Relaxed crystal structures

In2(TeO3)3 (Pnma), relaxed in r2SCAN:
{"group": "Pnma", "cell": {"a": 8.151, "b": 18.337, "c": 5.482}, "sites": [["In", "8d", 0.1872, 0.0632, 0.2064], ["Te", "4c", 0.1535, 0.25, 0.2719], ["Te", "8d", 0.1354, 0.6303, 0.1854], ["O", "4c", 0.3553, 0.25, 0.4459], ["O", "8d", 0.0651, 0.572, 0.9086], ["O", "8d", 0.1534, 0.1243, 0.5415], ["O", "8d", 0.1773, 0.5415, 0.3756], ["O", "8d", 0.2087, 0.1734, 0.0511]]}

Ba3Te2O9 (P63/mmc), relaxed in r2SCAN:
{"group": "P6_3/mmc", "cell": {"a": 5.904, "c": 15.12}, "sites": [["Ba", "2b", 0, 0, 0.25], ["Ba", "4f", "1/3", "2/3", 0.0739], ["Te", "4f", "1/3", "2/3", 0.8448], ["O", "6h", 0.5234, 0.0468, 0.25], ["O", "12k", 0.8239, 0.6478, 0.0941]]}

Sr3W2O9 (R-3c), relaxed in r2SCAN:
{"group": "R-3c", "cell": {"a": 9.769, "c": 13.561}, "sites": [["Sr", "18e", 0.6748, 0, 0.25], ["W", "12c", 0, 0, 0.3576], ["O", "18e", 0.1507, 0, 0.25], ["O", "36f", 0.1656, 0.1706, 0.4131]]}

La2Zr3O9 (P-1), relaxed in r2SCAN:
{"group": "P-1", "cell": {"a": 7.551, "b": 6.54, "c": 8.347, "alpha": 74.95, "beta": 76.97, "gamma": 73.32}, "sites": [["Zr", "1a", 0, 0, 0], ["Zr", "1d", 0.5, 0, 0], ["Zr", "2i", 0.088, 0.446, 0.1996], ["Zr", "2i", 0.1887, 0.7857, 0.4305], ["La", "2i", 0.593, 0.4166, 0.1911], ["La", "2i", 0.6994, 0.8151, 0.3988], ["O", "2i", 0.7139, 0.0479, 0.0941], ["O", "2i", 0.9569, 0.3157, 0.0429], ["O", "2i", 0.3485, 0.3088, 0.0658], ["O", "2i", 0.024, 0.8021, 0.2435], ["O", "2i", 0.4359, 0.8075, 0.2374], ["O", "2i", 0.0946, 0.1392, 0.3997], ["O", "2i", 0.6178, 0.1718, 0.4433], ["O", "2i", 0.2697, 0.4725, 0.3506], ["O", "2i", 0.8183, 0.4666, 0.336]]}

Y2Zr3O9 (P-1), relaxed in r2SCAN:
{"group": "P-1", "cell": {"a": 7.372, "b": 6.373, "c": 8.173, "alpha": 74.69, "beta": 76.86, "gamma": 72.99}, "sites": [["Zr", "1a", 0, 0, 0], ["Zr", "1d", 0.5, 0, 0], ["Zr", "2i", 0.0862, 0.4514, 0.2], ["Zr", "2i", 0.1912, 0.7799, 0.4397], ["Y", "2i", 0.5818, 0.4155, 0.1974], ["Y", "2i", 0.6889, 0.8152, 0.3967], ["O", "2i", 0.7091, 0.0541, 0.1016], ["O", "2i", 0.9654, 0.3107, 0.047], ["O", "2i", 0.3595, 0.3329, 0.0571], ["O", "2i", 0.0174, 0.7948, 0.2514], ["O", "2i", 0.4418, 0.8034, 0.2432], ["O", "2i", 0.0933, 0.1458, 0.3986], ["O", "2i", 0.6132, 0.1604, 0.437], ["O", "2i", 0.2792, 0.4627, 0.3593], ["O", "2i", 0.7994, 0.4797, 0.327]]}

La2Zr3O9 (P-3c1), relaxed in r2SCAN:
{"group": "P-3c1", "cell": {"a": 5.814, "c": 14.023}, "sites": [["La", "4d", "1/3", "2/3", 0.4194], ["Zr", "2b", 0, 0, 0], ["Zr", "4d", "1/3", "2/3", 0.1722], ["O", "6f", 0.5501, 0, 0.25], ["O", "12g", 0.9106, 0.6466, 0.928]]}

Ac2Hf3O9 (P-3c1), relaxed in r2SCAN:
{"group": "P-3c1", "cell": {"a": 5.831, "c": 14.139}, "sites": [["Ac", "4d", "1/3", "2/3", 0.4139], ["Hf", "2b", 0, 0, 0], ["Hf", "4d", "1/3", "2/3", 0.1707], ["O", "6f", 0.5315, 0, 0.25], ["O", "12g", 0.8882, 0.6497, 0.926]]}

Ac2Hf3O9 (Pmma), relaxed in r2SCAN:
{"group": "Pmma", "cell": {"a": 17.352, "b": 8.242, "c": 5.812}, "sites": [["Ac", "2e", 0.25, 0, 0.2474], ["Ac", "2f", 0.25, 0.5, 0.2402], ["Ac", "4i", 0.0834, 0, 0.7572], ["Hf", "4k", 0.25, 0.257, 0.7497], ["Hf", "8l", 0.0806, 0.2607, 0.2528], ["O", "2e", 0.25, 0, 0.8042], ["O", "2f", 0.25, 0.5, 0.6858], ["O", "4g", 0, 0.2329, 0], ["O", "4h", 0, 0.1947, 0.5], ["O", "4i", 0.0917, 0, 0.1988], ["O", "4j", 0.098, 0.5, 0.2949], ["O", "8l", 0.1674, 0.2075, 0.503], ["O", "8l", 0.1726, 0.2634, 0.0215]]}

Ac2Zr3O9 (Pmma), relaxed in r2SCAN:
{"group": "Pmma", "cell": {"a": 17.448, "b": 8.288, "c": 5.849}, "sites": [["Ac", "2e", 0.25, 0, 0.2477], ["Ac", "2f", 0.25, 0.5, 0.2383], ["Ac", "4i", 0.0837, 0, 0.7574], ["Zr", "4k", 0.25, 0.2571, 0.7497], ["Zr", "8l", 0.0807, 0.2605, 0.2532], ["O", "2e", 0.25, 0, 0.811], ["O", "2f", 0.25, 0.5, 0.6778], ["O", "4g", 0, 0.2313, 0], ["O", "4h", 0, 0.1904, 0.5], ["O", "4i", 0.0932, 0, 0.1931], ["O", "4j", 0.0991, 0.5, 0.2991], ["O", "8l", 0.1671, 0.2034, 0.5051], ["O", "8l", 0.1731, 0.2663, 0.0239]]}

Ac2Zr3O9 (Pmma), relaxed in PBE0:
{"group": "Pmma", "cell": {"a": 17.396, "b": 8.259, "c": 5.83}, "sites": [["Ac", "2e", 0.25, 0, 0.2474], ["Ac", "2f", 0.25, 0.5, 0.238], ["Ac", "4i", 0.0835, 0, 0.7571], ["Zr", "4k", 0.25, 0.257, 0.7497], ["Zr", "8l", 0.0809, 0.2603, 0.2528], ["O", "2e", 0.25, 0, 0.811], ["O", "2f", 0.25, 0.5, 0.6778], ["O", "4g", 0, 0.2308, 0], ["O", "4h", 0, 0.1908, 0.5], ["O", "4i", 0.0934, 0, 0.1928], ["O", "4j", 0.099, 0.5, 0.297], ["O", "8l", 0.1671, 0.2035, 0.5052], ["O", "8l", 0.1733, 0.2664, 0.0239]]}

La2Hf3O9 (Pmc21), relaxed in r2SCAN:
{"group": "Pmc2_1", "cell": {"a": 8.154, "b": 5.726, "c": 17.172}, "sites": [["La", "2a", 0, 0.2504, 0.2401], ["La", "2b", 0.5, 0.2363, 0.25], ["La", "2a", 0, 0.7529, 0.0705], ["La", "2a", 0, 0.757, 0.4049], ["Hf", "4c", 0.2567, 0.7497, 0.2445], ["Hf", "4c", 0.2607, 0.2531, 0.0771], ["Hf", "4c", 0.2616, 0.2515, 0.4148], ["O", "2a", 0, 0.8278, 0.2514], ["O", "2b", 0.5, 0.6619, 0.242], ["O", "2a", 0, 0.1698, 0.0937], ["O", "2a", 0, 0.176, 0.4073], ["O", "2b", 0.5, 0.3108, 0.0943], ["O", "2b", 0.5, 0.3176, 0.3951], ["O", "4c", 0.2435, 0.9739, 0.0056], ["O", "4c", 0.185, 0.4794, 0.9899], ["O", "4c", 0.19, 0.5248, 0.1562], ["O", "4c", 0.1975, 0.4862, 0.3224], ["O", "4c", 0.2745, 0.0519, 0.1793], ["O", "4c", 0.276, 0.9947, 0.3324]]}

La2Hf3O9 (Pmma), relaxed in r2SCAN:
{"group": "Pmma", "cell": {"a": 17.178, "b": 8.128, "c": 5.749}, "sites": [["La", "2e", 0.25, 0, 0.2504], ["La", "2f", 0.25, 0.5, 0.2338], ["La", "4i", 0.0836, 0, 0.7581], ["Hf", "4k", 0.25, 0.2576, 0.7505], ["Hf", "8l", 0.0814, 0.2596, 0.2545], ["O", "2e", 0.25, 0, 0.8312], ["O", "2f", 0.25, 0.5, 0.6562], ["O", "4g", 0, 0.2313, 0], ["O", "4h", 0, 0.1813, 0.5], ["O", "4i", 0.0986, 0, 0.1731], ["O", "4j", 0.0973, 0.5, 0.3159], ["O", "8l", 0.1664, 0.1932, 0.5089], ["O", "8l", 0.1737, 0.2799, 0.0256]]}

Ac2Hf3O9 (Imm2), relaxed in r2SCAN:
{"group": "Imm2", "cell": {"a": 5.797, "b": 24.636, "c": 5.819}, "sites": [["Ac", "2a", 0, 0, -0.0054], ["Ac", "2b", 0, 0.5, 0], ["Ac", "4d", 0, 0.1749, -0.0118], ["Hf", "4d", 0, 0.0869, 0.4999], ["Hf", "4d", 0, 0.2498, 0.4934], ["Hf", "4d", 0, 0.4128, 0.504], ["O", "2a", 0, 0, 0.5609], ["O", "2b", 0, 0.5, 0.433], ["O", "4d", 0, 0.166, 0.4208], ["O", "4d", 0, 0.3331, 0.5446], ["O", "8e", 0.2321, 0.0886, 0.7726], ["O", "8e", 0.25, 0.0666, 0.2553], ["O", "8e", 0.2423, 0.24, 0.7528]]}

Ac2Hf3O9 (C2/m), relaxed in r2SCAN:
{"group": "I2/m", "cell": {"a": 5.823, "b": 5.805, "c": 24.749, "beta": 90.49}, "sites": [["Ac", "4i", 0.5043, 0, 0.2496], ["Ac", "4i", 0.499, 0, 0.0775], ["Hf", "2a", 0, 0, 0], ["Hf", "2c", 0.5, 0.5, 0], ["Hf", "4i", -0.005, 0, 0.1635], ["Hf", "4i", 0.0079, 0, 0.3367], ["O", "4i", 0.0574, 0, 0.084], ["O", "4i", 0.9402, 0, 0.2501], ["O", "4i", 0.0442, 0, 0.4165], ["O", "8j", 0.2736, 0.2259, 0.9924], ["O", "8j", 0.2449, 0.2467, 0.1828], ["O", "8j", 0.7254, 0.2338, 0.1636]]}

Ac2Zr3O9 (P-1), relaxed in r2SCAN:
{"group": "P-1", "cell": {"a": 7.625, "b": 6.849, "c": 8.415, "alpha": 73.77, "beta": 76.7, "gamma": 72.99}, "sites": [["Zr", "1a", 0, 0, 0], ["Zr", "1d", 0.5, 0, 0], ["Zr", "2i", 0.0911, 0.3971, 0.2013], ["Zr", "2i", 0.1963, 0.7919, 0.4196], ["Ac", "2i", 0.597, 0.4124, 0.1856], ["Ac", "2i", 0.7115, 0.8102, 0.3982], ["O", "2i", 0.7135, 0.0432, 0.0913], ["O", "2i", 0.9527, 0.3222, 0.0212], ["O", "2i", 0.3478, 0.285, 0.0697], ["O", "2i", 0.0204, 0.8785, 0.2482], ["O", "2i", 0.4392, 0.7996, 0.2371], ["O", "2i", 0.1059, 0.1323, 0.3988], ["O", "2i", 0.6145, 0.1705, 0.4447], ["O", "2i", 0.2399, 0.494, 0.3328], ["O", "2i", 0.8219, 0.4534, 0.3414]]}

Ac2Zr3O9 (P2/c), relaxed in r2SCAN:
{"group": "P2/c", "cell": {"a": 10.122, "b": 5.847, "c": 17.451, "beta": 125.05}, "sites": [["Ac", "2e", 0, 0.2372, 0.25], ["Ac", "2f", 0.5, 0.7586, 0.25], ["Ac", "4g", 0.4988, 0.2458, 0.4165], ["Zr", "4g", 0.2457, 0.7486, 0.3325], ["Zr", "4g", 0.2405, 0.2543, 0.1597], ["Zr", "4g", 0.2348, 0.2511, 0.4978], ["O", "2e", 0, 0.6807, 0.25], ["O", "4g", 0.0025, 0.301, 0.102], ["O", "2f", 0.5, 0.1952, 0.25], ["O", "4g", 0.5007, 0.8101, 0.4233], ["O", "4g", 0.2591, 0.0028, 0.0852], ["O", "4g", 0.3047, 0.505, 0.1015], ["O", "4g", 0.3035, 0.5049, 0.2682], ["O", "4g", 0.2956, 0.499, 0.4307], ["O", "4g", 0.2441, 0.0232, 0.2536], ["O", "4g", 0.2315, 0.0246, 0.4034]]}
